Relaxed structures from a DFT study of these cases:
- a regular Si-Si bond with added H near the interface of SiO2 on Si(001) (model 2)
- a regular Si-Si bond near the interface of SiO2 on Si(001) (model 2)

They can include metastable forms and reference structures, such as a clean host or a free molecule. Learned potentials proposed many of the starting structures, and made any amorphous part.

A periodic cell (H7O84Si167, charge +1), relaxed in r2SCAN:
258
Lattice="12.1738 0 0 0 12.1738 0 0.0833 -0.0539 29.9199" pbc="T T T"
H 12.15 8.199 0.056
Si 9.082 6.971 0.187
Si 7.029 10.768 0.512
Si 4.105 5.26 0.648
O 7.865 7.956 0.641
Si 0.94 0.415 0.796
O 8.618 5.603 0.921
O 3.851 6.807 1.047
H 3.528 1.243 1.115
Si 10.068 3.021 1.068
Si 11.177 7.772 1.076
O 2.05 11.434 1.135
Si 4.915 1.771 1.202
Si 0.029 4.11 1.201
Si 10.918 11.651 1.237
Si 7.327 8.87 1.908
O 2.976 9.107 1.884
Si 6.149 0.064 2.194
Si 8.744 4.604 2.209
Si 1.133 2.343 2.277
Si 4.738 3.77 2.35
Si 3.539 7.658 2.402
Si 2.511 10.575 2.445
Si 9.934 1.16 2.458
Si 12.057 6.078 2.45
Si 10.998 9.668 2.452
Si 6.744 4.288 3.503
Si 5.598 8.034 3.467
Si 7.945 0.659 3.602
Si 9.034 9.2 3.603
Si 4.355 11.505 3.602
Si 2.957 3.015 3.655
Si 1.794 6.684 3.698
Si 10.277 5.467 3.81
Si 0.636 10.233 3.821
Si 11.653 1.82 3.86
Si 6.161 6.167 4.841
Si 7.346 2.487 4.942
Si 3.665 1.176 4.956
Si 2.392 4.836 5.036
Si 9.644 7.362 5.029
Si 4.937 9.723 5.005
Si 8.492 11.001 5.005
Si 10.981 3.663 5.143
Si 0.045 12.116 5.121
Si 1.219 8.438 5.16
Si 4.307 5.558 6.228
Si 5.528 1.791 6.282
Si 1.894 0.558 6.416
Si 9.122 3.039 6.414
Si 7.861 6.721 6.389
Si 11.498 7.898 6.424
Si 3.1 9.098 6.394
Si 6.702 10.365 6.394
Si 10.332 11.542 6.397
Si 0.617 4.286 6.485
Si 5.182 3.769 7.482
Si 6.087 0.01 7.742
Si 8.527 4.892 7.745
Si 3.682 7.282 7.747
Si 9.706 1.186 7.753
Si 1.157 2.372 7.754
Si 12.135 6.101 7.814
Si 7.277 8.539 7.763
Si 10.927 9.731 7.779
Si 2.466 10.913 7.774
H 3.868 3.388 8.307
Si 7.904 0.576 9.116
Si 11.523 1.761 9.139
Si 1.822 6.723 9.113
Si 5.463 7.93 9.13
Si 9.101 9.122 9.126
Si 0.606 10.329 9.118
Si 4.274 11.564 9.113
Si 6.744 4.274 9.154
Si 10.323 5.472 9.162
Si 2.747 2.934 9.361
Si 7.275 2.377 10.474
Si 10.917 3.601 10.474
Si 2.389 4.926 10.526
Si 6.083 6.116 10.483
Si 9.713 7.321 10.497
Si 1.213 8.535 10.515
Si 4.859 9.759 10.5
Si 8.512 10.94 10.499
Si 12.17 12.12 10.523
Si 3.653 1.137 10.562
Si 9.095 2.96 11.831
Si 0.55 4.25 11.835
Si 4.27 5.481 11.838
Si 1.814 0.541 11.92
Si 5.476 1.799 11.893
Si 7.899 6.731 11.864
Si 11.529 7.938 11.864
Si 3.03 9.186 11.875
Si 6.683 10.367 11.854
Si 10.341 11.496 11.887
Si 8.48 4.826 13.107
Si 9.693 1.131 13.223
Si 1.228 2.436 13.167
Si 4.885 3.658 13.201
Si 12.09 6.081 13.164
Si 3.672 7.338 13.155
Si 7.335 8.599 13.234
Si 10.962 9.716 13.338
Si 6.022 12.122 13.279
Si 2.41 10.925 13.381
Si 1.786 6.735 14.394
Si 11.576 1.787 14.471
Si 3.063 3.035 14.522
Si 6.726 4.268 14.548
Si 10.243 5.423 14.491
Si 5.502 7.957 14.525
Si 7.856 0.514 14.615
Si 9.118 9.161 14.721
Si 0.575 10.336 14.791
Si 4.253 11.498 14.767
Si 2.524 4.98 15.71
Si 10.951 3.594 15.795
Si 6.33 6.201 15.837
Si 7.384 2.442 15.865
Si 9.379 7.11 15.896
Si 12.127 0.136 16.038
Si 3.65 1.277 15.979
Si 1.141 8.341 15.992
Si 4.846 9.566 16.131
Si 8.47 10.979 16.174
O 7.844 6.653 16.455
Si 0.591 4.476 16.968
Si 4.202 6.028 17.051
Si 11.468 7.282 17.15
Si 5.551 1.985 17.211
Si 9.334 2.597 17.204
Si 10.08 0.268 17.271
Si 3.196 8.223 17.307
Si 1.777 0.898 17.358
O 12.102 5.845 17.615
Si 6.734 9.948 17.558
O 5.295 3.327 18.093
H 2.146 11.933 18.237
O 6.026 0.841 18.251
Si 1.438 2.984 18.525
O 11.321 8.089 18.542
O 9.123 3.372 18.656
Si 4.246 4.391 18.72
O 2.992 8.539 18.906
O 2.868 3.593 19.047
Si 6.008 11.604 19.029
O 9.87 10.158 19.195
O 8.82 7.83 19.427
Si 7.266 8.376 19.362
Si 10.463 11.646 19.431
O 6.234 7.11 19.494
Si 10.222 8.638 19.57
O 4.509 11.378 19.61
O 0.445 2.896 19.799
O 12.036 11.667 19.871
O 4.853 4.93 20.116
Si 8.885 3.209 20.257
O 7.045 11.692 20.274
O 7.869 1.98 20.505
Si 2.93 8.34 20.518
H 7.047 9.191 20.578
O 9.624 0.068 20.684
Si 5.362 6.362 20.663
O 2.308 0.031 20.793
O 1.429 7.927 20.948
Si 8.092 0.473 21.045
O 10.291 2.879 20.978
O 8.229 4.508 20.973
O 4.057 7.269 21.003
O 10.952 8.655 21
Si 3.641 11.285 20.97
Si 11.875 2.731 21.218
O 3.245 9.747 21.227
Si 0.737 12.088 21.185
Si 12.185 7.9 21.733
O 0.141 1.286 21.791
O 11.72 6.356 21.789
O 6.303 6.008 21.941
O 4.548 11.759 22.21
O 0.127 3.833 22.299
Si 7.335 4.801 22.309
O 0.662 10.945 22.297
H 7.897 0.362 22.491
O 6.583 3.428 22.754
Si 12.018 5.277 22.942
O 0.103 8.607 23.198
O 8.253 5.24 23.575
Si 12.22 10.188 23.568
O 1.165 5.783 23.701
Si 4.589 0.028 23.759
O 4.952 1.594 23.761
O 10.714 10.747 23.782
O 10.826 5.303 24.014
Si 6.112 2.65 24.097
O 3.132 11.918 24.406
Si 9.431 4.796 24.602
O 5.704 11.408 24.602
O 9.546 3.18 24.708
O 7.33 1.848 24.82
O 8.205 10.656 24.752
O 6.325 8.891 24.938
O 0.962 10.479 24.879
O 3.249 5.22 25.01
O 5.621 6.362 24.953
Si 9.726 11.103 25.013
O 5.505 3.752 25.101
O 9.672 0.545 25.222
Si 1.663 5.405 25.175
Si 6.725 10.406 25.326
Si 8.836 1.92 25.424
Si 4.755 5.109 25.498
Si 2.388 10.975 25.48
O 0.986 3.979 25.595
Si 6.059 7.615 25.873
O 3.325 9.711 25.864
O 9.211 5.461 26.065
O 1.287 6.622 26.182
O 10.3 10.187 26.216
O 2.918 2.443 26.564
O 7.395 7.264 26.714
O 0.457 1.557 26.801
Si 1.384 2.911 26.753
O 4.871 7.92 26.928
O 2.156 11.749 26.877
O 8.769 2.244 27.006
O 6.67 10.558 26.959
O 4.736 5.18 27.117
H 3.636 2.684 27.16
Si 8.291 6.039 27.261
Si 3.737 9.005 27.27
O 12.021 8.507 27.482
Si 1.098 7.438 27.568
Si 11.131 9.879 27.555
Si 0.907 0.233 27.654
O 7.318 4.834 27.764
O 12.007 11.215 27.844
O 2.431 8.304 27.915
O 5.445 2.937 28.073
O 1.137 3.695 28.132
Si 5.783 4.53 28.146
O 5.499 0.31 28.251
O 4.416 10.068 28.305
Si 5.827 10.883 28.33
O 9.296 0.163 28.477
Si 8.88 1.729 28.515
O 9.173 6.605 28.505
O 0.924 6.289 28.72
O 10.009 9.79 28.752
Si 5.87 1.687 29.024
O 1.279 0.75 29.151
O 7.465 1.817 29.288
Si 1.314 4.797 29.275
O 9.882 2.658 29.383
O 5.5 5.14 29.61
Si 9.398 11.103 29.56
O 2.885 4.723 29.734

A periodic cell (H7O84Si167, charge +1), relaxed in r2SCAN:
258
Lattice="12.1738 0 0 0 12.1738 0 0.0833 -0.0539 29.9199" pbc="T T T"
H 12.145 8.179 0.062
Si 9.08 6.944 0.195
Si 7.027 10.735 0.525
Si 4.112 5.234 0.65
O 7.86 7.917 0.67
Si 0.93 0.387 0.802
O 8.626 5.563 0.911
H 3.531 1.205 1.104
Si 10.084 2.989 1.073
O 3.861 6.78 1.056
Si 11.173 7.751 1.083
O 2.044 11.408 1.142
Si 4.915 1.736 1.2
Si 0.038 4.091 1.21
Si 10.908 11.628 1.252
Si 7.324 8.839 1.931
O 2.983 9.084 1.884
Si 6.153 0.037 2.204
Si 8.761 4.571 2.204
Si 1.126 2.311 2.278
Si 4.74 3.736 2.348
Si 3.54 7.635 2.405
Si 2.512 10.55 2.45
Si 9.929 1.139 2.476
Si 12.052 6.06 2.459
Si 10.995 9.643 2.463
Si 6.764 4.225 3.488
Si 5.585 7.992 3.494
Si 7.936 0.644 3.626
Si 2.958 2.957 3.643
Si 9.033 9.179 3.619
Si 4.358 11.478 3.607
Si 1.796 6.672 3.698
Si 10.273 5.448 3.818
Si 0.636 10.213 3.827
Si 11.651 1.802 3.872
Si 6.195 6.099 4.827
Si 3.678 1.14 4.974
Si 7.321 2.458 4.984
Si 2.345 4.785 4.995
Si 9.632 7.34 5.042
Si 4.951 9.702 5.018
Si 8.497 10.984 5.016
Si 0.046 12.097 5.131
Si 10.973 3.647 5.157
Si 1.207 8.416 5.173
Si 4.392 5.171 6.076
Si 5.503 1.782 6.34
Si 1.884 0.577 6.419
Si 9.115 3.022 6.429
Si 7.855 6.685 6.414
Si 11.485 7.89 6.44
Si 3.072 9.165 6.387
Si 6.711 10.35 6.408
Si 10.333 11.536 6.409
Si 0.611 4.264 6.5
H 4.037 6.402 7.029
Si 4.905 3.583 7.743
Si 6.103 -0.012 7.755
Si 9.736 1.187 7.772
Si 1.239 2.397 7.784
Si 8.506 4.86 7.77
Si 12.127 6.092 7.818
Si 7.281 8.525 7.768
Si 10.929 9.729 7.792
Si 2.462 10.959 7.803
Si 3.568 7.587 8.007
Si 7.921 0.582 9.127
Si 11.576 1.776 9.135
Si 3.053 3.036 9.127
Si 6.697 4.25 9.137
Si 9.104 9.116 9.14
Si 0.604 10.34 9.135
Si 4.291 11.582 9.139
Si 10.315 5.457 9.17
Si 1.757 6.718 9.205
Si 5.514 7.963 9.218
Si 3.665 1.211 10.516
Si 7.286 2.388 10.485
Si 10.94 3.597 10.481
Si 2.445 4.868 10.487
Si 6.092 6.087 10.506
Si 9.72 7.314 10.507
Si 8.524 10.945 10.509
Si 12.186 12.139 10.535
Si 1.193 8.567 10.564
Si 4.869 9.8 10.552
Si 9.114 2.961 11.834
Si 0.594 4.246 11.81
Si 4.268 5.484 11.849
Si 1.855 0.567 11.896
Si 5.483 1.797 11.89
Si 7.909 6.728 11.874
Si 11.519 7.943 11.896
Si 3.037 9.193 11.904
Si 6.707 10.386 11.887
Si 10.357 11.504 11.895
Si 8.497 4.823 13.115
Si 9.704 1.136 13.233
Si 1.245 2.44 13.163
Si 4.9 3.657 13.203
Si 12.119 6.069 13.154
Si 3.683 7.338 13.17
Si 7.348 8.599 13.246
Si 6.032 12.141 13.299
Si 10.966 9.728 13.357
Si 2.424 10.952 13.381
Si 1.796 6.737 14.404
Si 11.593 1.792 14.472
Si 3.077 3.037 14.524
Si 10.268 5.424 14.488
Si 5.514 7.96 14.537
Si 7.869 0.524 14.63
Si 6.738 4.269 14.552
Si 9.127 9.166 14.737
Si 0.591 10.347 14.794
Si 4.264 11.503 14.778
Si 2.539 4.981 15.715
Si 10.967 3.597 15.799
Si 6.347 6.201 15.842
Si 7.397 2.45 15.88
Si 9.399 7.11 15.898
Si 12.141 0.143 16.043
Si 3.662 1.283 15.987
Si 1.154 8.347 15.996
Si 4.857 9.57 16.14
Si 8.479 10.985 16.188
O 7.864 6.649 16.455
Si 0.607 4.478 16.973
Si 4.217 6.028 17.058
Si 5.562 1.987 17.222
Si 9.35 2.604 17.212
Si 11.483 7.285 17.155
Si 10.094 0.273 17.279
Si 3.209 8.222 17.312
Si 1.79 0.902 17.365
O 12.12 5.85 17.62
Si 6.744 9.95 17.57
O 5.304 3.327 18.107
H 2.157 11.938 18.245
O 6.033 0.841 18.262
Si 1.449 2.986 18.532
O 11.333 8.089 18.549
O 9.142 3.378 18.665
Si 4.255 4.394 18.729
O 3.003 8.534 18.913
Si 6.017 11.604 19.04
O 2.876 3.598 19.058
O 9.883 10.159 19.201
O 8.831 7.832 19.436
Si 7.277 8.377 19.372
Si 10.476 11.647 19.436
O 6.246 7.11 19.507
Si 10.234 8.639 19.576
O 4.519 11.377 19.624
O 0.451 2.892 19.804
O 12.049 11.665 19.878
O 4.862 4.931 20.126
Si 8.897 3.21 20.265
O 7.054 11.694 20.285
O 7.882 1.981 20.506
Si 2.938 8.335 20.524
H 7.059 9.192 20.589
O 9.636 0.069 20.689
Si 5.373 6.362 20.674
O 2.319 0.031 20.808
Si 8.105 0.474 21.05
O 10.301 2.881 20.991
O 8.237 4.506 20.984
O 4.069 7.27 21.014
O 1.438 7.916 20.953
O 10.964 8.653 21.006
Si 3.649 11.28 20.981
Si 11.885 2.728 21.224
O 3.245 9.743 21.234
Si 0.746 12.086 21.194
Si 12.195 7.894 21.737
O 0.149 1.284 21.799
O 11.725 6.352 21.798
O 6.311 6.003 21.953
O 4.556 11.743 22.226
O 0.142 3.83 22.303
Si 7.341 4.793 22.318
O 0.667 10.944 22.307
H 7.914 0.367 22.498
O 6.586 3.419 22.76
Si 12.025 5.27 22.947
O 0.116 8.601 23.202
O 8.256 5.225 23.589
Si 12.226 10.18 23.573
O 1.169 5.777 23.713
Si 4.594 0.016 23.772
O 4.959 1.583 23.77
O 10.717 10.731 23.79
O 10.83 5.288 24.018
Si 6.119 2.639 24.103
O 3.137 11.91 24.42
Si 9.438 4.781 24.611
O 5.707 11.398 24.622
O 9.556 3.166 24.723
O 7.338 1.837 24.825
O 8.207 10.639 24.756
O 6.323 8.876 24.94
O 0.965 10.471 24.887
O 3.25 5.197 25.02
O 5.616 6.349 24.956
Si 9.728 11.086 25.019
O 5.513 3.738 25.11
O 9.676 0.527 25.23
Si 1.665 5.389 25.184
Si 6.729 10.389 25.333
Si 8.843 1.904 25.432
Si 4.757 5.093 25.505
Si 2.391 10.964 25.489
O 0.985 3.963 25.602
Si 6.058 7.601 25.876
O 3.325 9.698 25.872
O 9.221 5.45 26.074
O 1.293 6.605 26.195
O 10.297 10.166 26.223
O 2.915 2.424 26.575
O 7.395 7.248 26.714
O 0.455 1.541 26.809
Si 1.381 2.895 26.76
O 4.873 7.906 26.934
O 2.155 11.733 26.89
O 8.773 2.221 27.016
O 6.679 10.528 26.969
O 4.741 5.163 27.125
H 3.634 2.673 27.165
Si 8.293 6.026 27.264
Si 3.739 8.991 27.277
O 12.024 8.49 27.491
Si 1.102 7.423 27.578
Si 11.13 9.86 27.561
Si 0.903 0.215 27.66
O 7.324 4.818 27.765
O 12.001 11.199 27.849
O 2.434 8.29 27.924
O 5.452 2.917 28.078
O 1.134 3.68 28.139
Si 5.79 4.51 28.149
O 5.522 0.29 28.253
O 4.419 10.054 28.312
Si 5.836 10.86 28.337
O 9.283 0.134 28.488
Si 8.885 1.706 28.524
O 9.168 6.598 28.511
O 0.93 6.275 28.732
O 10.011 9.766 28.761
Si 5.881 1.669 29.027
O 1.27 0.728 29.16
O 7.473 1.812 29.302
Si 1.319 4.78 29.281
O 9.901 2.622 29.388
O 5.508 5.118 29.615
Si 9.394 11.075 29.571
O 2.891 4.703 29.735

A periodic cell (H7O84Si167, charge +1), relaxed in r2SCAN:
258
Lattice="12.1738 0 0 0 12.1738 0 0.0833 -0.0539 29.9199" pbc="T T T"
H 12.127 8.182 0.057
Si 9.064 6.949 0.198
Si 7.018 10.746 0.526
Si 4.101 5.242 0.657
O 7.848 7.933 0.656
Si 0.923 0.396 0.805
O 8.6 5.579 0.928
H 3.522 1.223 1.119
Si 10.054 3.003 1.082
O 3.858 6.793 1.054
Si 11.158 7.754 1.079
O 2.037 11.417 1.144
Si 4.907 1.755 1.208
Si 0.016 4.092 1.208
Si 10.899 11.636 1.25
Si 7.311 8.844 1.926
O 2.977 9.094 1.89
Si 6.144 0.05 2.203
Si 8.727 4.586 2.222
Si 1.116 2.32 2.28
Si 4.727 3.752 2.362
Si 3.532 7.642 2.406
Si 9.914 1.144 2.475
Si 12.039 6.063 2.452
Si 10.981 9.648 2.457
Si 2.506 10.56 2.452
Si 6.731 4.263 3.525
Si 5.584 7.994 3.491
Si 7.922 0.658 3.629
Si 9.02 9.184 3.615
Si 4.351 11.496 3.608
Si 2.942 2.974 3.651
Si 1.783 6.665 3.689
Si 10.264 5.45 3.816
Si 0.621 10.222 3.819
Si 11.639 1.803 3.868
Si 6.123 6.123 4.88
Si 3.672 1.156 4.975
Si 7.302 2.473 4.987
Si 2.349 4.798 5.008
Si 9.624 7.344 5.036
Si 4.951 9.709 4.999
Si 8.49 10.992 5.011
Si 0.041 12.101 5.129
Si 10.958 3.644 5.151
Si 1.198 8.418 5.152
Si 4.268 5.406 6.236
Si 5.482 1.83 6.349
Si 1.889 0.559 6.417
Si 9.103 3.023 6.425
Si 7.847 6.682 6.404
Si 11.483 7.881 6.433
Si 3.087 9.145 6.366
Si 6.7 10.373 6.403
Si 10.329 11.538 6.405
Si 0.599 4.253 6.482
Si 3.382 7.166 7.523
Si 6.101 0.02 7.746
Si 4.867 3.652 7.729
Si 7.343 8.549 7.743
Si 9.737 1.19 7.768
Si 1.241 2.389 7.776
Si 8.491 4.859 7.768
Si 12.089 6.064 7.808
Si 10.949 9.731 7.781
Si 2.477 10.928 7.794
H 4.597 7.313 8.535
Si 7.924 0.585 9.123
Si 11.58 1.772 9.128
Si 3.057 3.026 9.122
Si 6.685 4.243 9.13
Si 1.748 6.684 9.146
Si 9.142 9.127 9.149
Si 0.62 10.335 9.127
Si 4.297 11.584 9.123
Si 10.294 5.443 9.171
Si 5.756 8.016 9.367
Si 3.668 1.203 10.511
Si 7.291 2.388 10.482
Si 10.947 3.591 10.479
Si 2.448 4.861 10.466
Si 9.739 7.31 10.508
Si 1.223 8.541 10.519
Si 8.536 10.952 10.507
Si 12.196 12.134 10.527
Si 6.158 6.054 10.563
Si 4.864 9.817 10.559
Si 9.123 2.953 11.833
Si 0.605 4.245 11.806
Si 4.271 5.485 11.841
Si 1.861 0.561 11.892
Si 5.488 1.79 11.884
Si 7.961 6.723 11.918
Si 11.553 7.933 11.877
Si 3.037 9.173 11.897
Si 6.725 10.382 11.888
Si 10.371 11.5 11.893
Si 8.526 4.804 13.137
Si 9.717 1.131 13.232
Si 1.254 2.436 13.159
Si 4.907 3.653 13.195
Si 12.133 6.063 13.151
Si 3.695 7.331 13.172
Si 7.362 8.599 13.258
Si 10.984 9.717 13.345
Si 6.041 12.138 13.298
Si 2.43 10.943 13.372
Si 1.806 6.73 14.404
Si 11.605 1.789 14.471
Si 3.086 3.033 14.52
Si 10.293 5.417 14.501
Si 5.524 7.955 14.54
Si 7.882 0.515 14.627
Si 6.745 4.262 14.551
Si 9.147 9.163 14.738
Si 0.601 10.341 14.79
Si 4.271 11.495 14.772
Si 2.551 4.975 15.715
Si 10.986 3.589 15.807
Si 6.358 6.195 15.843
Si 7.406 2.441 15.876
Si 9.412 7.104 15.9
Si 12.151 0.138 16.04
Si 3.67 1.277 15.981
Si 1.164 8.342 15.995
Si 4.865 9.565 16.141
Si 8.493 10.981 16.187
O 7.876 6.643 16.453
Si 0.623 4.473 16.98
Si 4.228 6.024 17.058
Si 5.571 1.979 17.218
Si 9.357 2.601 17.21
Si 11.495 7.28 17.157
Si 10.104 0.271 17.277
Si 3.215 8.217 17.314
Si 1.799 0.897 17.364
O 12.134 5.845 17.622
Si 6.754 9.947 17.569
O 5.318 3.325 18.096
H 2.17 11.933 18.242
O 6.034 0.836 18.263
Si 1.464 2.981 18.537
O 11.345 8.084 18.551
O 9.14 3.377 18.662
Si 4.27 4.387 18.726
O 3.001 8.528 18.913
Si 6.022 11.599 19.041
O 2.894 3.587 19.059
O 9.893 10.154 19.193
O 8.84 7.828 19.43
Si 7.287 8.375 19.371
Si 10.481 11.644 19.435
O 6.253 7.111 19.505
Si 10.242 8.636 19.574
O 4.524 11.367 19.625
O 0.47 2.893 19.811
O 12.054 11.665 19.877
O 4.879 4.925 20.121
Si 8.901 3.206 20.262
O 7.058 11.689 20.286
O 7.887 1.975 20.505
Si 2.94 8.328 20.525
H 7.072 9.19 20.588
O 9.639 0.06 20.688
Si 5.381 6.358 20.671
O 2.323 0.023 20.807
O 10.309 2.871 20.978
O 8.245 4.5 20.986
O 4.071 7.26 21.008
O 1.441 7.91 20.959
O 10.969 8.654 21.005
Si 3.653 11.273 20.982
Si 8.11 0.469 21.05
Si 11.891 2.726 21.225
O 3.251 9.736 21.235
Si 0.75 12.083 21.194
Si 12.196 7.892 21.741
O 0.156 1.282 21.8
O 11.721 6.351 21.799
O 6.317 6.002 21.95
O 4.558 11.739 22.227
O 0.134 3.829 22.308
Si 7.343 4.789 22.318
O 0.666 10.94 22.306
H 7.919 0.364 22.498
O 6.585 3.417 22.756
Si 12.018 5.271 22.951
O 0.113 8.6 23.205
O 8.254 5.223 23.591
Si 12.222 10.181 23.575
O 1.163 5.778 23.713
Si 4.592 0.016 23.773
O 4.956 1.583 23.768
O 10.713 10.733 23.788
O 10.825 5.292 24.022
Si 6.116 2.64 24.101
O 3.134 11.908 24.419
Si 9.435 4.78 24.615
O 5.705 11.401 24.625
O 9.555 3.165 24.722
O 7.335 1.839 24.824
O 8.203 10.64 24.762
O 6.319 8.879 24.948
O 0.96 10.474 24.888
O 3.244 5.197 25.014
O 5.609 6.352 24.956
Si 9.725 11.087 25.02
O 5.509 3.741 25.105
O 9.672 0.529 25.231
Si 1.66 5.391 25.184
Si 6.724 10.392 25.34
Si 8.839 1.906 25.433
Si 4.751 5.095 25.502
Si 2.387 10.966 25.491
O 0.978 3.966 25.603
Si 6.051 7.601 25.879
O 3.319 9.699 25.875
O 9.212 5.445 26.078
O 1.29 6.607 26.195
O 10.298 10.168 26.221
O 2.91 2.424 26.567
O 7.388 7.245 26.717
O 0.449 1.544 26.81
Si 1.378 2.896 26.759
O 4.865 7.905 26.936
O 2.151 11.738 26.89
O 8.767 2.226 27.016
O 6.671 10.538 26.974
O 4.73 5.163 27.122
H 3.631 2.671 27.155
Si 8.283 6.021 27.268
Si 3.732 8.99 27.28
O 12.017 8.492 27.491
Si 1.094 7.424 27.579
Si 11.125 9.863 27.562
Si 0.898 0.219 27.662
O 7.31 4.815 27.767
O 2.426 8.29 27.927
O 11.998 11.2 27.851
O 5.436 2.918 28.076
O 1.139 3.682 28.139
Si 5.775 4.51 28.15
O 5.497 0.292 28.259
O 4.412 10.052 28.316
Si 5.824 10.865 28.342
O 9.28 0.142 28.488
Si 8.872 1.711 28.525
O 9.157 6.589 28.516
O 0.917 6.275 28.731
O 10.002 9.772 28.758
Si 5.862 1.671 29.03
O 1.264 0.733 29.161
O 7.456 1.807 29.296
Si 1.306 4.782 29.285
O 9.875 2.635 29.396
O 5.492 5.118 29.615
Si 9.387 11.081 29.57
O 2.874 4.712 29.751
